Relaxed structures: P-3m1 MgO2H2(0001) on P-3m1 SrMg2Sb2(0001)

9 cells of MgO2H2(0001) on 4 of SrMg2Sb2(0001), with [2-1-10] along [11-20]; the film is strained by +0.7% and +0.7% in the plane and +0.0% along its normal. The learned potential PET-MAD placed the film on the substrate, for up to three pairs of terminations. DFT then relaxed up to 6 Å on each side of the interface, with the rest of the substrate held and the rest of the film rigid, and the same atoms of each slab alone.

The interface (72 H, 60 Mg, 72 O, 24 Sb and 12 Sr atoms), relaxed in r2SCAN+rVV10:
240
Lattice="9.4272 0 0 -4.7136 8.1642 0 0 0 53.76" pbc="T T F"
Mg 2.353 1.365 6.672
Mg 7.067 1.365 6.672
Mg -0.004 5.447 6.672
Mg 4.71 5.447 6.672
Sb -0.002 2.724 7.227
Sb 4.712 2.724 7.227
Sb -2.359 6.806 7.227
Sb 2.355 6.806 7.227
Sr 0.002 0.002 9.334
Sr 4.716 0.002 9.334
Sr -2.354 4.084 9.334
Sr 2.359 4.084 9.334
Sb 2.357 1.361 11.325
Sb 7.07 1.361 11.325
Sb 0 5.443 11.325
Sb 4.714 5.443 11.325
Mg 0 2.721 12.221
Mg 4.714 2.721 12.221
Mg -2.357 6.803 12.221
Mg 2.357 6.803 12.221
Mg 2.357 1.361 14.225
Mg 7.07 1.361 14.225
Mg 0 5.443 14.225
Mg 4.714 5.443 14.225
Sb 0 2.721 15.122
Sb 4.714 2.721 15.122
Sb -2.357 6.803 15.122
Sb 2.357 6.803 15.122
Sr 0 0 17.136
Sr 4.714 0 17.136
Sr -2.357 4.082 17.136
Sr 2.357 4.082 17.136
Sb 2.357 1.361 19.149
Sb 7.07 1.361 19.149
Sb 0 5.443 19.149
Sb 4.714 5.443 19.149
Mg 0 2.721 20.046
Mg 4.714 2.721 20.046
Mg -2.357 6.803 20.046
Mg 2.357 6.803 20.046
Mg 2.357 1.361 22.049
Mg 7.07 1.361 22.049
Mg 0 5.443 22.049
Mg 4.714 5.443 22.049
Sb 0 2.721 22.946
Sb 4.714 2.721 22.946
Sb -2.357 6.803 22.946
Sb 2.357 6.803 22.946
Sr 4.715 0.027 24.941
Sr 0.001 0.055 24.961
Sr 2.353 4.014 24.954
Sr 7.081 4.011 24.96
Sb 2.314 1.382 27.029
Sb 7.107 1.37 27.032
Sb 0.006 5.223 26.969
Sb 4.719 5.413 27.081
Mg -2.236 6.792 27.371
Mg 2.247 6.786 27.377
Mg 4.715 2.588 27.954
Mg 0.002 2.316 28.676
H 0.004 0.001 29.316
H 3.115 0.532 29.346
H 6.323 0.532 29.348
H 1.959 3.363 29.318
H 7.471 3.359 29.32
H 0.006 5.849 29.384
H 3.43 5.796 29.397
H 6.013 5.797 29.396
H 4.721 4.11 29.534
O 4.718 3.263 30.031
O 0.005 0.573 30.099
O -1.47 3.142 30.132
O 1.481 3.144 30.134
O 3.176 0.445 30.314
O 6.263 0.445 30.316
O -3.171 5.875 30.337
O 3.183 5.875 30.336
O 0.006 5.911 30.358
Mg 1.61 1.329 31.234
Mg 7.829 1.328 31.236
Mg 4.72 1.298 31.309
Mg 0.006 4.137 31.282
Mg 3.128 4.086 31.348
Mg 6.311 4.086 31.349
Mg -1.556 6.801 31.282
Mg 1.568 6.8 31.282
Mg 4.72 6.77 31.396
O 0.006 2.26 32.206
O 3.16 2.278 32.288
O 6.28 2.278 32.288
O -3.152 7.721 32.34
O 3.165 7.72 32.341
O 4.72 4.934 32.395
O -1.572 4.962 32.361
O 1.584 4.963 32.362
O 0.006 7.704 32.401
H 0.008 2.223 33.167
H 3.136 2.291 33.249
H 6.303 2.293 33.25
H -1.58 4.97 33.323
H 1.594 4.973 33.323
H -3.121 7.762 33.3
H 3.135 7.76 33.302
H 4.72 4.887 33.356
H 0.007 7.67 33.36
H 0.007 0.417 33.916
H 3.188 0.435 33.916
H 6.254 0.436 33.916
H 4.719 3.125 33.916
H -1.537 3.172 33.916
H 1.552 3.175 33.916
H -3.149 5.905 33.915
H 0.006 5.876 33.915
H 3.163 5.904 33.915
O 0.007 0.439 34.876
O 3.149 0.439 34.876
O 6.292 0.439 34.876
O -1.564 3.161 34.876
O 1.578 3.161 34.876
O 4.721 3.161 34.876
O -3.135 5.882 34.876
O 0.007 5.882 34.876
O 3.149 5.882 34.876
Mg 1.578 1.346 35.909
Mg 4.721 1.346 35.909
Mg 7.863 1.346 35.909
Mg 0.007 4.068 35.909
Mg 3.149 4.068 35.909
Mg 6.292 4.068 35.909
Mg -1.564 6.789 35.909
Mg 1.578 6.789 35.909
Mg 4.721 6.789 35.909
O 0.007 2.253 36.942
O 3.149 2.253 36.942
O 6.292 2.253 36.942
O -1.564 4.975 36.942
O 1.578 4.975 36.942
O 4.721 4.975 36.942
O -3.135 7.696 36.942
O 0.007 7.696 36.942
O 3.149 7.696 36.942
H 0.007 2.253 37.907
H 3.149 2.253 37.907
H 6.292 2.253 37.907
H -1.564 4.975 37.907
H 1.578 4.975 37.907
H 4.721 4.975 37.907
H -3.135 7.696 37.907
H 0.007 7.696 37.907
H 3.149 7.696 37.907
H 0.007 0.439 38.483
H 3.149 0.439 38.483
H 6.292 0.439 38.483
H -1.564 3.16 38.483
H 1.578 3.16 38.483
H 4.72 3.16 38.483
H -3.136 5.882 38.483
H 0.007 5.882 38.483
H 3.149 5.882 38.483
O 0.007 0.439 39.448
O 3.149 0.439 39.448
O 6.292 0.439 39.448
O -1.564 3.161 39.448
O 1.578 3.161 39.448
O 4.721 3.161 39.448
O -3.135 5.882 39.448
O 0.007 5.882 39.448
O 3.149 5.882 39.448
Mg 1.578 1.346 40.481
Mg 4.721 1.346 40.481
Mg 7.863 1.346 40.481
Mg 0.007 4.068 40.481
Mg 3.149 4.068 40.481
Mg 6.292 4.068 40.481
Mg -1.564 6.789 40.481
Mg 1.578 6.789 40.481
Mg 4.721 6.789 40.481
O 0.007 2.253 41.514
O 3.149 2.253 41.514
O 6.292 2.253 41.514
O -1.564 4.975 41.514
O 1.578 4.975 41.514
O 4.721 4.975 41.514
O -3.135 7.696 41.514
O 0.007 7.696 41.514
O 3.149 7.696 41.514
H 0.007 2.253 42.479
H 3.149 2.253 42.479
H 6.292 2.253 42.479
H -1.564 4.975 42.479
H 1.578 4.975 42.479
H 4.721 4.975 42.479
H -3.135 7.696 42.479
H 0.007 7.696 42.479
H 3.149 7.696 42.479
H 0.009 0.436 43.103
H 3.151 0.436 43.103
H 6.293 0.436 43.103
H -1.563 3.157 43.103
H 1.58 3.157 43.103
H 4.722 3.157 43.103
H -3.134 5.879 43.103
H 0.009 5.879 43.103
H 3.151 5.879 43.103
O 0.013 0.434 44.062
O 3.156 0.434 44.062
O 6.298 0.434 44.062
O -1.558 3.156 44.062
O 1.585 3.156 44.062
O 4.727 3.156 44.062
O -3.129 5.877 44.062
O 0.013 5.877 44.062
O 3.156 5.877 44.062
Mg 1.582 1.342 45.104
Mg 4.725 1.342 45.104
Mg 7.867 1.342 45.104
Mg 0.011 4.064 45.104
Mg 3.153 4.064 45.104
Mg 6.296 4.064 45.104
Mg -1.56 6.785 45.104
Mg 1.582 6.785 45.104
Mg 4.725 6.785 45.104
O 0.012 2.249 46.121
O 3.154 2.249 46.121
O 6.296 2.249 46.121
O -1.56 4.971 46.121
O 1.583 4.971 46.121
O 4.725 4.971 46.121
O -3.131 7.692 46.121
O 0.012 7.692 46.121
O 3.154 7.692 46.121
H 0.016 2.245 47.077
H 3.159 2.245 47.077
H 6.301 2.245 47.077
H -1.555 4.966 47.077
H 1.588 4.966 47.077
H 4.73 4.966 47.077
H -3.126 7.687 47.077
H 0.016 7.687 47.077
H 3.159 7.687 47.077

The strained slab of P-3m1 MgO2H2(0001) alone (72 H, 36 Mg and 72 O atoms), relaxed in r2SCAN+rVV10:
180
Lattice="9.4272 0 0 -4.7136 8.1642 0 0 0 32" pbc="T T F"
H 0.012 0.431 7.115
H 3.154 0.431 7.115
H 6.297 0.431 7.115
H -1.559 3.152 7.115
H 1.583 3.152 7.115
H 4.726 3.152 7.115
H -3.13 5.873 7.115
H 0.012 5.873 7.115
H 3.154 5.873 7.115
O 0.011 0.433 8.072
O 3.154 0.433 8.072
O 6.296 0.433 8.072
O -1.56 3.154 8.072
O 1.582 3.154 8.072
O 4.725 3.154 8.072
O -3.131 5.875 8.072
O 0.011 5.875 8.072
O 3.154 5.875 8.072
Mg 1.582 1.34 9.098
Mg 4.725 1.34 9.098
Mg 7.867 1.34 9.098
Mg 0.011 4.061 9.098
Mg 3.154 4.061 9.098
Mg 6.296 4.061 9.098
Mg -1.56 6.783 9.098
Mg 1.582 6.783 9.098
Mg 4.725 6.783 9.098
O 0.011 2.247 10.136
O 3.154 2.247 10.136
O 6.296 2.247 10.136
O -1.56 4.968 10.136
O 1.582 4.968 10.136
O 4.725 4.968 10.136
O -3.131 7.69 10.136
O 0.011 7.689 10.136
O 3.154 7.689 10.136
H 0.012 2.246 11.097
H 3.154 2.246 11.097
H 6.296 2.246 11.097
H -1.56 4.968 11.097
H 1.583 4.968 11.097
H 4.725 4.968 11.097
H -3.131 7.689 11.097
H 0.011 7.689 11.097
H 3.154 7.689 11.097
H 0.012 0.431 11.719
H 3.155 0.431 11.719
H 6.297 0.431 11.719
H -1.559 3.152 11.719
H 1.584 3.152 11.719
H 4.726 3.152 11.719
H -3.13 5.874 11.719
H 0.012 5.874 11.719
H 3.155 5.874 11.719
O 0.013 0.43 12.68
O 3.155 0.43 12.68
O 6.298 0.43 12.68
O -1.558 3.152 12.68
O 1.584 3.152 12.68
O 4.727 3.152 12.68
O -3.129 5.873 12.68
O 0.013 5.873 12.68
O 3.155 5.873 12.68
Mg 1.584 1.337 13.713
Mg 4.727 1.337 13.713
Mg 7.869 1.337 13.713
Mg 0.013 4.059 13.713
Mg 3.156 4.059 13.713
Mg 6.298 4.059 13.713
Mg -1.558 6.78 13.713
Mg 1.584 6.78 13.713
Mg 4.727 6.78 13.713
O 0.013 2.245 14.746
O 3.155 2.245 14.746
O 6.298 2.245 14.746
O -1.558 4.966 14.746
O 1.584 4.966 14.746
O 4.727 4.966 14.746
O -3.129 7.687 14.746
O 0.013 7.687 14.746
O 3.155 7.687 14.746
H 0.013 2.244 15.711
H 3.155 2.244 15.711
H 6.298 2.244 15.711
H -1.558 4.966 15.711
H 1.584 4.966 15.711
H 4.727 4.966 15.711
H -3.129 7.687 15.711
H 0.013 7.687 15.711
H 3.155 7.687 15.711
H 0.013 0.43 16.287
H 3.155 0.43 16.287
H 6.298 0.43 16.287
H -1.558 3.152 16.287
H 1.584 3.152 16.287
H 4.726 3.152 16.287
H -3.129 5.873 16.287
H 0.013 5.873 16.287
H 3.155 5.873 16.287
O 0.013 0.43 17.252
O 3.155 0.43 17.252
O 6.298 0.43 17.252
O -1.558 3.152 17.252
O 1.584 3.152 17.252
O 4.727 3.152 17.252
O -3.129 5.873 17.252
O 0.013 5.873 17.252
O 3.155 5.873 17.252
Mg 1.584 1.337 18.285
Mg 4.727 1.337 18.285
Mg 7.869 1.337 18.285
Mg 0.013 4.059 18.285
Mg 3.156 4.059 18.285
Mg 6.298 4.059 18.285
Mg -1.558 6.78 18.285
Mg 1.584 6.78 18.285
Mg 4.727 6.78 18.285
O 0.013 2.245 19.318
O 3.155 2.245 19.318
O 6.298 2.245 19.318
O -1.558 4.966 19.318
O 1.584 4.966 19.318
O 4.727 4.966 19.318
O -3.129 7.687 19.318
O 0.013 7.687 19.318
O 3.155 7.687 19.318
H 0.013 2.244 20.283
H 3.155 2.244 20.283
H 6.298 2.244 20.283
H -1.558 4.966 20.283
H 1.584 4.966 20.283
H 4.727 4.966 20.283
H -3.129 7.687 20.283
H 0.013 7.687 20.283
H 3.155 7.687 20.283
H 0.015 0.427 20.907
H 3.157 0.427 20.907
H 6.299 0.427 20.907
H -1.557 3.149 20.907
H 1.586 3.149 20.907
H 4.728 3.149 20.907
H -3.128 5.87 20.907
H 0.015 5.87 20.907
H 3.157 5.87 20.907
O 0.019 0.425 21.866
O 3.162 0.425 21.866
O 6.304 0.425 21.866
O -1.552 3.147 21.866
O 1.591 3.147 21.866
O 4.733 3.147 21.866
O -3.123 5.868 21.866
O 0.019 5.868 21.866
O 3.162 5.868 21.866
Mg 1.588 1.333 22.908
Mg 4.731 1.333 22.908
Mg 7.873 1.333 22.908
Mg 0.017 4.055 22.908
Mg 3.16 4.055 22.908
Mg 6.302 4.055 22.908
Mg -1.554 6.776 22.908
Mg 1.588 6.776 22.908
Mg 4.731 6.776 22.908
O 0.018 2.24 23.925
O 3.16 2.24 23.925
O 6.302 2.24 23.925
O -1.554 4.962 23.925
O 1.589 4.962 23.925
O 4.731 4.962 23.925
O -3.125 7.683 23.925
O 0.018 7.683 23.925
O 3.16 7.683 23.925
H 0.023 2.236 24.88
H 3.165 2.236 24.88
H 6.307 2.236 24.88
H -1.549 4.957 24.88
H 1.594 4.957 24.88
H 4.736 4.957 24.88
H -3.12 7.679 24.88
H 0.023 7.679 24.88
H 3.165 7.679 24.88
